Relaxed structures from a DFT study of these cases:
- the reaction O-H* + Ru(EtCp)2 → O-Ru(EtCp)* + EtCpH (Ru(EtCp)2 = bis(ethylcyclopentadienyl)ruthenium) at a full inhibitor layer of acetic acid (bound by AcOH + OH* → C2H3O2* + H2O; 4.5 per nm²), less one molecule per cell, on hydroxylated monoclinic ZrO2(-111), with 4.5 bridging OH per nm²
- bis(ethylcyclopentadienyl)ruthenium adsorbed on a full inhibitor layer of acetic acid (bound by AcOH + OH* → C2H3O2* + H2O; 4.5 per nm²), less one molecule per cell, on hydroxylated monoclinic ZrO2(-111), with 4.5 bridging OH per nm²
- bis(ethylcyclopentadienyl)ruthenium adsorbed on a full inhibitor layer of acetic acid (bound by AcOH + OH* → C2H3O2* + H2O; 4.5 per nm²) on hydroxylated monoclinic ZrO2(-111), with 4.5 bridging OH per nm²

They can include metastable forms and reference structures, such as a clean host or a free molecule. Learned potentials proposed many of the starting structures, and made any amorphous part.

A slab (C26H42O84RuZr36), relaxed in r2SCAN+rVV10 with the first 45 atoms held:
189
Lattice="11.9703 0 0 -4.9808 11.1149 0 0 0 32.5" pbc="T T F"
H 0.136 2.003 6.001
H 6.455 5.707 6.001
H 0.808 9.414 6
H 7.439 2.711 6.131
H 1.79 6.416 6.131
H -3.862 10.115 6.135
O -0.314 2.757 6.399
O 6.005 6.461 6.4
O 0.357 10.167 6.4
O 7.946 3.331 6.665
O 2.297 7.037 6.664
O -3.355 10.739 6.665
O 10.665 0.424 7.316
O 5.014 4.129 7.315
O -0.636 7.834 7.316
O 4.149 0.677 7.63
O 8.146 0.699 7.563
Zr 9.684 2.355 7.648
O -1.501 4.382 7.631
O 2.496 4.404 7.561
Zr 4.033 6.059 7.648
O -3.155 8.109 7.562
O 4.819 8.087 7.63
Zr -1.617 9.764 7.648
Zr 3.741 2.632 8.046
Zr -1.91 6.337 8.046
Zr 4.411 10.042 8.046
Zr 6.226 0.108 8.101
Zr 0.575 3.813 8.1
Zr 6.894 7.518 8.101
O 1.751 2.014 8.175
O 8.07 5.719 8.178
O 2.42 9.424 8.178
Zr 0.501 0.4 8.405
Zr 6.821 4.106 8.405
Zr 1.17 7.811 8.405
O 5.89 2.14 8.743
O 0.24 5.845 8.743
O 6.559 9.55 8.743
O -0.659 2.231 9.026
O 5.661 5.936 9.027
O 0.01 9.641 9.027
O 8.57 3.07 9.241
O 2.919 6.775 9.241
O -2.731 10.48 9.241
O 3.798 3.003 9.987
O -1.844 6.725 9.981
O 4.461 10.429 9.983
O 6.681 0.187 10.323
O 1.03 3.896 10.316
O 7.34 7.599 10.309
O 0.244 0.32 10.542
O 6.565 4.018 10.54
O 0.915 7.725 10.544
Zr 5.551 2.031 10.851
Zr -0.092 5.745 10.862
Zr 6.209 9.454 10.876
O -1.402 4.173 11.038
O 4.25 0.464 11.069
Zr 6.047 6.044 11.147
O 4.911 7.868 11.057
Zr -0.271 2.334 11.163
Zr 8.627 3.545 11.239
Zr 0.408 9.746 11.164
Zr 2.963 7.236 11.269
Zr -2.689 10.941 11.264
O 9.748 1.739 11.418
O 4.09 5.434 11.396
O -1.545 9.146 11.414
Zr 8.449 0.148 11.597
Zr 2.776 3.883 11.579
Zr -2.873 7.591 11.558
O 8.131 5.575 11.841
O 1.816 1.859 11.863
O 2.473 9.256 11.889
O 7.309 2 12.099
O 1.64 5.696 12.118
O -3.997 9.4 12.078
O 4.557 2.939 12.444
O -1.109 6.635 12.448
O 5.179 10.318 12.441
O -0.18 2.842 13.181
O 6.115 6.456 13.175
O 0.48 10.2 13.196
O 8.96 3.672 13.44
O 3.298 7.309 13.464
O -2.347 11.024 13.471
O -3.178 7.493 13.644
O 8.075 0.047 13.703
O 2.458 3.766 13.661
Zr 7.852 5.467 13.943
Zr 1.529 1.737 13.953
Zr 2.226 9.127 14.008
O 0.214 0.203 14.063
Zr 7.712 2.06 14.283
O 6.578 3.896 14.316
O 0.887 7.592 14.274
Zr 4.559 3.311 14.393
Zr 2.055 5.723 14.439
Zr -1.113 7.058 14.397
Zr -3.634 9.439 14.402
Zr 5.231 10.754 14.463
O 6.409 8.862 14.572
O 5.772 1.487 14.677
Zr -1.31 3.646 14.715
O 0.063 5.238 14.724
Zr 5.011 7.317 14.721
Zr -0.635 11.018 14.701
O 9.763 1.646 14.768
O 4.151 5.286 14.886
O -1.537 9.07 14.986
O 3.284 1.754 15.093
O -2.382 5.494 15.085
O 3.972 9.162 15.072
O 6.9 6.369 15.713
O 0.599 2.704 15.752
O 1.206 9.983 15.767
O 2.497 6.961 16.264
O 7.93 2.566 16.439
O 2.012 4.334 16.37
O 8.326 7.955 16.375
O -3.752 10.514 16.359
C 1.41 3.279 16.6
C 7.661 6.944 16.606
O 5.996 10.803 16.566
O 9.995 3.349 16.806
O 4.613 7.177 16.906
C 0.856 10.491 16.892
C 7.154 10.66 17.039
O -0.246 11.081 16.95
C 8.924 2.803 17.185
C 3.398 6.97 17.159
H 2.225 1.664 17.646
H 0.18 6.725 17.586
H -1.564 6.55 17.662
H 2.793 10.217 17.728
H 8.195 5.301 17.797
C 1.625 2.548 17.884
C 7.705 6.269 17.937
H -2.161 9.119 18.038
C 1.764 10.354 18.062
H 0.668 2.211 18.281
H 6.685 6.079 18.272
C -0.664 6.6 18.282
H -0.486 4.447 18.361
C -4.684 10.571 18.533
C 8.827 2.39 18.626
H 2.153 3.166 18.606
H 2.752 5.644 18.645
C 2.992 6.708 18.576
H 1.451 9.473 18.627
H 6.643 0.101 18.718
H 9.122 1.337 18.679
H 8.266 6.861 18.657
H 2.085 7.258 18.82
H 7.297 9.505 18.781
C -1.51 8.988 18.892
H -3.736 10.976 18.876
H 7.801 2.473 18.983
C -0.491 5.294 19.044
H 6.445 11.042 19.038
H 9.508 2.971 19.245
C -0.746 7.808 19.162
H 3.793 6.952 19.269
H 0.438 5.285 19.619
H -1.317 5.164 19.749
C -1.218 9.956 19.897
H -1.617 10.958 19.95
H 6.993 7.918 20.375
C 0.012 8.056 20.358
H 8.413 5.657 20.776
H 0.684 7.362 20.841
C -0.276 9.384 20.806
Ru -2.088 8.207 20.871
C 7.755 7.771 21.125
C 8.506 6.574 21.339
H 0.147 9.868 21.674
C -3.806 8.727 22.104
H -4.188 9.73 22.211
H -1.277 5.114 22.276
C -2.58 6.783 22.445
C -2.804 8.116 22.918
C -1.678 5.763 23.06
H -0.821 6.268 23.514
H 8.727 4.388 23.667
H -2.29 8.579 23.748
C 9.569 4.92 24.111
H -1.729 4.183 24.556
H 9.177 5.55 24.911

A slab (C26H42O84RuZr36), relaxed in r2SCAN+rVV10 with the first 45 atoms held:
189
Lattice="11.9703 0 0 -4.9808 11.1149 0 0 0 32.5" pbc="T T F"
H 0.136 2.003 6.001
H 6.455 5.707 6.001
H 0.808 9.414 6
H 7.439 2.711 6.131
H 1.79 6.416 6.131
H -3.862 10.115 6.135
O -0.314 2.757 6.399
O 6.005 6.461 6.4
O 0.357 10.167 6.4
O 7.946 3.331 6.665
O 2.297 7.037 6.664
O -3.355 10.739 6.665
O 10.665 0.424 7.316
O 5.014 4.129 7.315
O -0.636 7.834 7.316
O 4.149 0.677 7.63
O 8.146 0.699 7.563
Zr 9.684 2.355 7.648
O -1.501 4.382 7.631
O 2.496 4.404 7.561
Zr 4.033 6.059 7.648
O -3.155 8.109 7.562
O 4.819 8.087 7.63
Zr -1.617 9.764 7.648
Zr 3.741 2.632 8.046
Zr -1.91 6.337 8.046
Zr 4.411 10.042 8.046
Zr 6.226 0.108 8.101
Zr 0.575 3.813 8.1
Zr 6.894 7.518 8.101
O 1.751 2.014 8.175
O 8.07 5.719 8.178
O 2.42 9.424 8.178
Zr 0.501 0.4 8.405
Zr 6.821 4.106 8.405
Zr 1.17 7.811 8.405
O 5.89 2.14 8.743
O 0.24 5.845 8.743
O 6.559 9.55 8.743
O -0.659 2.231 9.026
O 5.661 5.936 9.027
O 0.01 9.641 9.027
O 8.57 3.07 9.241
O 2.919 6.775 9.241
O -2.731 10.48 9.241
O 3.8 3.004 9.987
O -1.844 6.726 9.981
O 4.46 10.429 9.983
O 6.681 0.187 10.323
O 1.03 3.897 10.316
O 7.339 7.6 10.309
O 0.243 0.32 10.541
O 6.565 4.018 10.541
O 0.916 7.726 10.544
Zr 5.553 2.03 10.852
Zr -0.093 5.746 10.863
Zr 6.21 9.455 10.876
O -1.402 4.174 11.039
O 4.25 0.464 11.067
Zr 6.047 6.044 11.148
O 4.911 7.868 11.055
Zr -0.271 2.333 11.16
Zr 8.627 3.545 11.239
Zr 0.407 9.747 11.166
Zr 2.964 7.238 11.268
Zr -2.688 10.942 11.263
O 9.747 1.739 11.417
O 4.091 5.434 11.398
O -1.544 9.148 11.415
Zr 8.449 0.148 11.597
Zr 2.777 3.882 11.576
Zr -2.873 7.593 11.558
O 8.129 5.576 11.841
O 1.816 1.859 11.861
O 2.472 9.258 11.891
O 7.308 1.998 12.102
O 1.642 5.697 12.118
O -3.997 9.401 12.08
O 4.557 2.932 12.445
O -1.109 6.642 12.445
O 5.178 10.318 12.441
O -0.183 2.833 13.176
O 6.114 6.46 13.179
O 0.482 10.206 13.199
O 8.956 3.668 13.433
O 3.301 7.31 13.461
O -2.347 11.028 13.471
O -3.178 7.494 13.645
O 8.076 0.048 13.707
O 2.461 3.765 13.658
Zr 7.851 5.467 13.942
Zr 1.53 1.738 13.953
Zr 2.227 9.128 14.01
O 0.213 0.205 14.062
Zr 7.711 2.063 14.286
O 6.575 3.898 14.306
O 0.888 7.594 14.273
Zr 4.56 3.31 14.394
Zr 2.055 5.724 14.426
Zr -1.112 7.058 14.396
Zr -3.637 9.442 14.402
Zr 5.23 10.755 14.464
O 6.409 8.86 14.575
O 5.777 1.489 14.7
Zr -1.313 3.643 14.702
O 0.064 5.231 14.684
Zr 5.008 7.315 14.725
Zr -0.639 11.017 14.703
O 9.759 1.648 14.777
O 4.154 5.285 14.886
O -1.537 9.073 14.978
O 3.284 1.755 15.098
O -2.382 5.487 15.071
O 3.974 9.162 15.072
O 0.596 2.714 15.741
O 6.912 6.369 15.73
O 1.211 9.98 15.777
O 2.523 6.977 16.241
O 7.957 2.649 16.428
O 1.991 4.355 16.367
O 8.331 7.973 16.371
O -3.758 10.522 16.364
C 1.377 3.308 16.601
C 7.672 6.96 16.61
O 5.987 10.801 16.56
O 10.04 3.376 16.824
O 4.625 7.179 16.923
C 0.835 10.464 16.903
C 7.143 10.658 17.039
O -0.275 11.041 16.955
C 8.942 2.875 17.19
C 3.404 6.983 17.155
H -1.466 7.054 17.198
H -0.563 5.534 17.263
H 0.31 7.072 17.313
C -0.597 6.556 17.639
H 2.114 1.708 17.722
H 8.327 5.381 17.824
H 2.734 10.061 17.785
C 1.531 2.614 17.914
C 7.745 6.298 17.949
C 1.723 10.33 18.091
H 0.552 2.314 18.287
H 6.741 6.023 18.274
H -2.136 9.039 18.278
C -4.705 10.56 18.533
C 8.8 2.505 18.641
H 2.055 3.237 18.635
H 2.622 5.701 18.621
C 2.963 6.737 18.567
H 6.695 0.144 18.659
H 9.107 1.459 18.739
H 8.241 6.943 18.673
H 1.311 9.554 18.742
H 2.111 7.369 18.816
H 7.382 9.5 18.775
H -3.807 11.051 18.896
H 7.763 2.589 18.962
H 6.376 10.941 19.03
C -0.734 6.558 19.159
C -1.527 9.056 19.173
H 9.455 3.113 19.264
H 3.778 6.903 19.268
H -1.623 5.983 19.435
H 0.115 6.036 19.612
C -0.807 7.945 19.727
H 3.358 0.091 19.788
C -1.255 10.208 19.972
H 6.999 7.923 20.494
H 8.335 5.516 20.613
C -0.098 8.428 20.876
C -0.376 9.823 21.029
Ru -2.229 8.705 21.219
C 7.645 8.109 21.34
H 0.542 7.831 21.511
C 8.504 5.665 21.684
H 7.344 10.294 21.738
H 0.018 10.469 21.799
H 9.508 5.285 21.898
C 8.453 7.125 21.996
C -4.154 9.361 22.006
H 7.522 3.804 22.24
H 6.456 5.215 22.251
C 7.467 4.868 22.477
C -2.853 7.783 23.082
C -3.243 9.158 23.088
H 7.625 4.986 23.551
H -2.17 7.313 23.774
H -2.906 9.911 23.784

A slab (C26H42O84RuZr36), relaxed in r2SCAN+rVV10 with the first 45 atoms held:
189
Lattice="11.9703 0 0 -4.9808 11.1149 0 0 0 32.5" pbc="T T F"
H 0.136 2.003 6.001
H 6.455 5.707 6.001
H 0.808 9.414 6
H 7.439 2.711 6.131
H 1.79 6.416 6.131
H -3.862 10.115 6.135
O -0.314 2.757 6.399
O 6.005 6.461 6.4
O 0.357 10.167 6.4
O 7.946 3.331 6.665
O 2.297 7.037 6.664
O -3.355 10.739 6.665
O 10.665 0.424 7.316
O 5.014 4.129 7.315
O -0.636 7.834 7.316
O 4.149 0.677 7.63
O 8.146 0.699 7.563
Zr 9.684 2.355 7.648
O -1.501 4.382 7.631
O 2.496 4.404 7.561
Zr 4.033 6.059 7.648
O -3.155 8.109 7.562
O 4.819 8.087 7.63
Zr -1.617 9.764 7.648
Zr 3.741 2.632 8.046
Zr -1.91 6.337 8.046
Zr 4.411 10.042 8.046
Zr 6.226 0.108 8.101
Zr 0.575 3.813 8.1
Zr 6.894 7.518 8.101
O 1.751 2.014 8.175
O 8.07 5.719 8.178
O 2.42 9.424 8.178
Zr 0.501 0.4 8.405
Zr 6.821 4.106 8.405
Zr 1.17 7.811 8.405
O 5.89 2.14 8.743
O 0.24 5.845 8.743
O 6.559 9.55 8.743
O -0.659 2.231 9.026
O 5.661 5.936 9.027
O 0.01 9.641 9.027
O 8.57 3.07 9.241
O 2.919 6.775 9.241
O -2.731 10.48 9.241
O 3.799 3.004 9.988
O -1.843 6.725 9.982
O 4.461 10.429 9.983
O 6.681 0.188 10.324
O 1.03 3.897 10.317
O 7.34 7.599 10.31
O 0.243 0.32 10.543
O 6.565 4.017 10.542
O 0.915 7.725 10.546
Zr 5.552 2.031 10.851
Zr -0.091 5.745 10.863
Zr 6.21 9.455 10.876
O -1.401 4.173 11.039
O 4.25 0.464 11.068
Zr 6.047 6.044 11.148
O 4.911 7.868 11.057
Zr -0.271 2.335 11.164
Zr 8.627 3.546 11.24
Zr 0.408 9.747 11.165
Zr 2.964 7.236 11.27
Zr -2.688 10.941 11.264
O 9.748 1.74 11.42
O 4.09 5.435 11.398
O -1.544 9.146 11.416
Zr 8.449 0.148 11.598
Zr 2.776 3.883 11.58
Zr -2.872 7.59 11.558
O 8.131 5.575 11.842
O 1.816 1.86 11.863
O 2.474 9.258 11.889
O 7.31 2 12.1
O 1.64 5.695 12.12
O -3.996 9.4 12.079
O 4.557 2.936 12.446
O -1.11 6.634 12.449
O 5.179 10.318 12.443
O -0.18 2.841 13.184
O 6.116 6.458 13.177
O 0.482 10.204 13.197
O 8.961 3.673 13.442
O 3.299 7.311 13.465
O -2.346 11.027 13.471
O -3.177 7.493 13.645
O 8.076 0.049 13.705
O 2.459 3.766 13.663
Zr 7.854 5.469 13.946
Zr 1.53 1.739 13.955
Zr 2.227 9.128 14.009
O 0.216 0.204 14.064
Zr 7.713 2.063 14.285
O 6.577 3.898 14.311
O 0.887 7.594 14.27
Zr 4.56 3.312 14.395
Zr 2.055 5.725 14.438
Zr -1.113 7.059 14.397
Zr -3.632 9.44 14.398
Zr 5.232 10.755 14.465
O 6.412 8.862 14.577
O 5.774 1.49 14.687
Zr -1.308 3.648 14.72
O 0.064 5.24 14.725
Zr 5.012 7.318 14.723
Zr -0.635 11.02 14.704
O 9.763 1.647 14.775
O 4.151 5.289 14.887
O -1.537 9.072 14.984
O 3.286 1.755 15.096
O -2.381 5.494 15.088
O 3.973 9.164 15.074
O 6.898 6.369 15.717
O 0.601 2.704 15.755
O 1.206 9.984 15.767
O 2.492 6.963 16.264
O 7.935 2.597 16.435
O 2.014 4.335 16.373
O 8.329 7.948 16.383
O -3.745 10.51 16.357
C 1.416 3.277 16.602
C 7.648 6.95 16.617
O 6.003 10.805 16.566
O 10.007 3.355 16.817
O 4.607 7.183 16.909
C 0.852 10.479 16.897
C 7.162 10.664 17.036
O -0.25 11.068 16.957
C 8.928 2.818 17.188
C 3.391 6.975 17.161
H 2.245 1.66 17.635
H 0.142 6.59 17.618
H 2.785 10.183 17.734
H -1.595 6.399 17.759
C 1.641 2.54 17.88
H 8.017 5.283 17.85
C 7.64 6.303 17.963
H -2.166 9.01 18.037
C 1.757 10.327 18.068
H 0.688 2.196 18.282
H 6.605 6.232 18.303
C -0.677 6.485 18.346
H -0.513 4.338 18.511
C -4.678 10.588 18.532
C 8.821 2.394 18.625
H 2.169 3.157 18.603
C 2.986 6.711 18.577
H 1.434 9.445 18.627
H 6.643 0.071 18.729
H 9.181 1.362 18.681
H 2.786 5.639 18.653
H 8.257 6.856 18.668
H 2.059 7.23 18.812
H 7.216 9.529 18.796
C -1.51 8.896 18.89
H -3.703 10.928 18.869
H 11.468 0.014 19.026
H 7.786 2.415 18.961
C -0.461 5.213 19.156
C -0.743 7.724 19.183
H 9.455 3.011 19.26
H 3.774 6.988 19.274
H 0.509 5.217 19.659
H -1.232 5.128 19.928
C -1.212 9.888 19.871
H -1.602 10.895 19.892
H 6.976 7.942 20.437
C 0.019 7.999 20.368
H 8.352 5.644 20.783
C -0.268 9.336 20.789
H 0.696 7.317 20.862
Ru -2.085 8.16 20.891
C 7.748 7.768 21.173
C 8.471 6.55 21.359
H 7.22 10.439 21.403
H 0.163 9.84 21.642
C -3.789 8.714 22.156
H 2.493 0.057 22.26
C -4.354 10.084 22.358
C -2.611 6.735 22.46
H -1.926 6 22.855
C -3.359 11.095 22.914
H 1.166 0.968 23.005
C -2.791 8.064 22.952
H 6.756 10.013 23.037
H -2.257 8.503 23.781
H -3.006 10.804 23.906

A slab (C12H24O84Zr36), relaxed in r2SCAN+rVV10 with the first 45 atoms held:
156
Lattice="11.9703 0 0 -4.9808 11.1149 0 0 0 27.5" pbc="T T F"
H 0.136 2.003 6.001
H 6.455 5.707 6.001
H 0.808 9.414 6
H 7.439 2.711 6.131
H 1.79 6.416 6.131
H -3.862 10.115 6.135
O -0.314 2.757 6.399
O 6.005 6.461 6.4
O 0.357 10.167 6.4
O 7.946 3.331 6.665
O 2.297 7.037 6.664
O -3.355 10.739 6.665
O 10.665 0.424 7.316
O 5.014 4.129 7.315
O -0.636 7.834 7.316
O 4.149 0.677 7.63
O 8.146 0.699 7.563
Zr 9.684 2.355 7.648
O -1.501 4.382 7.631
O 2.496 4.404 7.561
Zr 4.033 6.059 7.648
O -3.155 8.109 7.562
O 4.819 8.087 7.63
Zr -1.617 9.764 7.647
Zr 3.741 2.632 8.046
Zr -1.91 6.337 8.046
Zr 4.411 10.042 8.046
Zr 6.226 0.108 8.101
Zr 0.575 3.813 8.1
Zr 6.894 7.518 8.101
O 1.751 2.014 8.175
O 8.07 5.719 8.178
O 2.42 9.424 8.178
Zr 0.501 0.4 8.405
Zr 6.821 4.106 8.405
Zr 1.17 7.811 8.405
O 5.89 2.14 8.743
O 0.24 5.845 8.743
O 6.559 9.55 8.743
O -0.659 2.231 9.026
O 5.661 5.936 9.027
O 0.01 9.641 9.027
O 8.57 3.07 9.241
O 2.919 6.775 9.241
O -2.731 10.48 9.241
O 3.801 3.005 9.987
O -1.843 6.726 9.979
O 4.461 10.431 9.983
O 6.682 0.189 10.325
O 1.03 3.896 10.316
O 7.339 7.599 10.309
O 0.243 0.321 10.542
O 6.565 4.018 10.542
O 0.916 7.726 10.545
Zr 5.554 2.031 10.852
Zr -0.09 5.744 10.859
Zr 6.208 9.456 10.876
O -1.403 4.174 11.034
O 4.249 0.465 11.062
O 4.912 7.868 11.052
Zr -0.272 2.334 11.165
Zr 8.627 3.547 11.242
Zr 6.046 6.044 11.15
Zr 0.407 9.748 11.166
Zr 2.965 7.238 11.268
Zr -2.688 10.945 11.263
O 9.748 1.74 11.423
O 4.092 5.434 11.4
O -1.544 9.147 11.419
Zr 8.449 0.149 11.599
Zr 2.778 3.881 11.575
Zr -2.874 7.59 11.552
O 8.127 5.576 11.844
O 1.815 1.861 11.862
O 2.473 9.259 11.887
O 7.308 2 12.105
O 1.642 5.696 12.116
O -3.995 9.401 12.076
O 4.557 2.931 12.447
O -1.115 6.63 12.438
O 5.174 10.313 12.443
O -0.181 2.849 13.181
O 6.115 6.464 13.182
O 0.488 10.221 13.196
O 8.959 3.674 13.441
O 3.307 7.315 13.461
O -2.344 11.033 13.468
O -3.179 7.491 13.638
O 8.079 0.051 13.707
O 2.461 3.766 13.656
Zr 7.852 5.471 13.949
O 0.209 0.208 14.036
Zr 1.529 1.741 13.955
Zr 2.232 9.13 14.004
O 0.887 7.6 14.24
Zr 7.712 2.065 14.289
O 6.574 3.901 14.308
Zr 4.559 3.314 14.396
Zr 2.054 5.725 14.418
Zr -1.112 7.06 14.382
Zr -3.629 9.441 14.382
Zr 5.238 10.758 14.466
O 6.414 8.867 14.579
O 5.777 1.493 14.712
Zr -1.31 3.652 14.717
O 0.065 5.245 14.714
Zr 5.012 7.319 14.731
Zr -0.637 11.022 14.703
O 9.765 1.649 14.779
O 4.149 5.291 14.886
O -1.527 9.069 14.955
O 3.287 1.756 15.096
O -2.378 5.497 15.082
O 3.976 9.165 15.077
O 0.599 2.711 15.742
O 6.908 6.38 15.733
O 1.213 9.982 15.769
O 2.473 6.971 16.235
O -3.719 10.543 16.312
O 7.962 2.639 16.425
O 2.006 4.344 16.362
O 8.342 7.973 16.372
C 1.375 3.31 16.606
C 7.669 6.973 16.617
O 6.032 10.812 16.571
O 10.041 3.364 16.831
O 4.576 7.166 16.922
C 0.798 10.375 16.915
C -4.768 10.671 17.015
O -0.301 10.969 16.977
C 3.356 6.951 17.145
C 8.961 2.819 17.182
H 2.094 1.737 17.783
H 2.672 9.943 17.834
C 1.496 2.64 17.934
H 7.992 5.301 17.866
C 7.673 6.339 17.972
C 1.633 10.102 18.121
H 0.508 2.338 18.28
H 6.647 6.329 18.346
C -4.603 10.566 18.508
H 9.177 1.277 18.586
C 8.856 2.323 18.597
H 1.854 6.644 18.649
C 2.937 6.644 18.553
H 1.256 9.191 18.593
H 1.987 3.286 18.658
H 8.333 6.871 18.653
H 3.311 5.646 18.792
H 7.132 9.529 18.768
H -3.578 10.766 18.808
H 1.538 10.917 18.835
H 7.827 2.361 18.947
H 11.644 0.095 19.032
H 3.396 7.345 19.249
H 9.518 2.879 19.258

A slab (C26H42O84RuZr36), relaxed in r2SCAN+rVV10 with the first 45 atoms held:
189
Lattice="11.9703 0 0 -4.9808 11.1149 0 0 0 32.5" pbc="T T F"
H 0.136 2.003 6.001
H 6.455 5.707 6.001
H 0.808 9.414 6
H 7.439 2.711 6.131
H 1.79 6.416 6.131
H -3.862 10.115 6.135
O -0.314 2.757 6.399
O 6.005 6.461 6.4
O 0.357 10.167 6.4
O 7.946 3.331 6.665
O 2.297 7.037 6.664
O -3.355 10.739 6.665
O 10.665 0.424 7.316
O 5.014 4.129 7.315
O -0.636 7.834 7.316
O 4.149 0.677 7.63
O 8.146 0.699 7.563
Zr 9.684 2.355 7.648
O -1.501 4.382 7.631
O 2.496 4.404 7.561
Zr 4.033 6.059 7.648
O -3.155 8.109 7.562
O 4.819 8.087 7.63
Zr -1.617 9.764 7.648
Zr 3.741 2.632 8.046
Zr -1.91 6.337 8.046
Zr 4.411 10.042 8.046
Zr 6.226 0.108 8.101
Zr 0.575 3.813 8.1
Zr 6.894 7.518 8.101
O 1.751 2.014 8.175
O 8.07 5.719 8.178
O 2.42 9.424 8.178
Zr 0.501 0.4 8.405
Zr 6.821 4.106 8.405
Zr 1.17 7.811 8.405
O 5.89 2.14 8.743
O 0.24 5.845 8.743
O 6.559 9.55 8.743
O -0.659 2.231 9.026
O 5.661 5.936 9.027
O 0.01 9.641 9.027
O 8.57 3.07 9.241
O 2.919 6.775 9.241
O -2.731 10.48 9.241
O 3.802 3.013 9.984
O -1.846 6.727 9.983
O 4.461 10.428 9.983
O 6.682 0.189 10.315
O 1.028 3.898 10.314
O 7.339 7.598 10.314
O 0.242 0.321 10.54
O 6.566 4.021 10.547
O 0.914 7.723 10.538
Zr 5.559 2.031 10.857
Zr -0.099 5.742 10.861
Zr 6.204 9.459 10.88
O 4.249 0.462 11.05
O -1.406 4.177 11.045
O 4.911 7.866 11.06
Zr 0.404 9.744 11.127
Zr -0.272 2.338 11.162
Zr 6.051 6.045 11.158
Zr 8.615 3.542 11.262
Zr 2.967 7.23 11.262
Zr -2.692 10.944 11.257
O 9.75 1.744 11.416
O 4.095 5.43 11.408
O -1.543 9.148 11.413
Zr 8.449 0.171 11.596
Zr 2.775 3.876 11.573
Zr -2.877 7.594 11.566
O 1.814 1.858 11.86
O 8.13 5.581 11.863
O 2.464 9.259 11.872
O 7.299 1.995 12.116
O 1.641 5.697 12.119
O -3.999 9.404 12.081
O 4.529 2.905 12.443
O -1.103 6.648 12.448
O 5.182 10.324 12.447
O -0.172 2.848 13.177
O 6.126 6.476 13.191
O 0.48 10.23 13.168
O 8.954 3.664 13.439
O 3.305 7.316 13.455
O -2.334 11.023 13.452
O 8.09 0.062 13.676
O 2.463 3.761 13.663
O -3.158 7.522 13.658
Zr 1.531 1.74 13.958
Zr 7.847 5.446 13.97
Zr 2.235 9.137 13.968
O 0.217 0.204 14.072
O 6.54 3.889 14.238
O 0.891 7.632 14.274
Zr 7.701 2.045 14.403
Zr 4.54 3.312 14.388
Zr 2.056 5.728 14.423
Zr -1.105 7.071 14.391
Zr -3.647 9.449 14.417
Zr 5.218 10.777 14.473
O 6.402 8.873 14.591
Zr -0.617 11.002 14.633
O 5.722 1.52 14.713
Zr -1.319 3.653 14.702
O 0.07 5.261 14.701
Zr 5.005 7.32 14.726
O 9.795 1.67 14.803
O 4.154 5.296 14.881
O -1.508 9.123 15.034
O 3.276 1.71 15.126
O -2.363 5.52 15.069
O 3.948 9.169 15.077
O 0.614 2.713 15.721
O 6.92 6.382 15.743
O 1.254 10.148 15.776
O 8.128 3.266 16.241
O 2.5 6.948 16.248
O 7.716 0.64 16.308
O 2.009 4.348 16.349
O 8.34 7.991 16.372
O -3.788 10.538 16.387
C 1.339 3.34 16.604
C 7.665 6.99 16.623
C 2.145 10.698 16.56
O 5.956 10.788 16.571
O 10.243 3.467 16.889
O 4.605 7.149 16.922
C 9.032 3.217 17.131
C 3.392 6.902 17.15
C 7.113 10.692 17.053
H -1.846 10.539 17.66
H 5.688 1.595 17.81
C 2.444 9.99 17.842
H -0.151 10.135 17.8
H 1.998 1.856 17.921
H 1.971 9.012 17.861
H 3.528 9.904 17.946
C 1.36 2.743 17.968
H 8.554 5.675 17.99
C 7.712 6.374 17.987
H 0.354 2.429 18.241
H 6.795 5.826 18.19
C -1.035 10.387 18.387
H 8.405 1.763 18.493
C 8.635 2.831 18.521
C 2.995 6.522 18.545
H -1.583 8.32 18.647
C -4.754 10.679 18.555
C 5.024 1.628 18.664
H 1.776 3.432 18.697
H 3.236 5.462 18.666
H 1.924 6.646 18.698
H 7.903 7.133 18.744
H 2.057 10.602 18.664
H 7.718 3.338 18.818
H 7.113 9.635 18.866
H -3.786 11.039 18.896
H 11.386 0.137 19.003
C 4.175 0.562 19.109
H 9.436 3.022 19.232
H 3.569 7.091 19.277
C -1.4 9.199 19.267
H 5.289 3.728 19.401
C 4.811 2.764 19.501
H -2.308 9.389 19.844
H -0.598 8.978 19.973
C 3.455 1.051 20.248
H 8.393 0.307 20.318
H 1.879 8.958 20.293
C 3.839 2.408 20.485
Ru 5.575 1.14 20.74
H 2.73 0.495 20.823
C 7.647 0.489 21.077
H 3.456 3.049 21.264
C 1.812 9.149 21.366
H 7.938 2.659 21.551
C 1.785 10.62 21.632
C 7.42 1.732 21.741
H 0.871 8.708 21.705
H 3.937 8.869 21.721
H 2.98 7.392 21.897
C 2.985 8.469 22.076
C 5.992 0.16 22.642
C 6.395 1.527 22.713
H 2.937 8.635 23.154
H 0.259 10.8 23.255
H 5.996 2.274 23.382
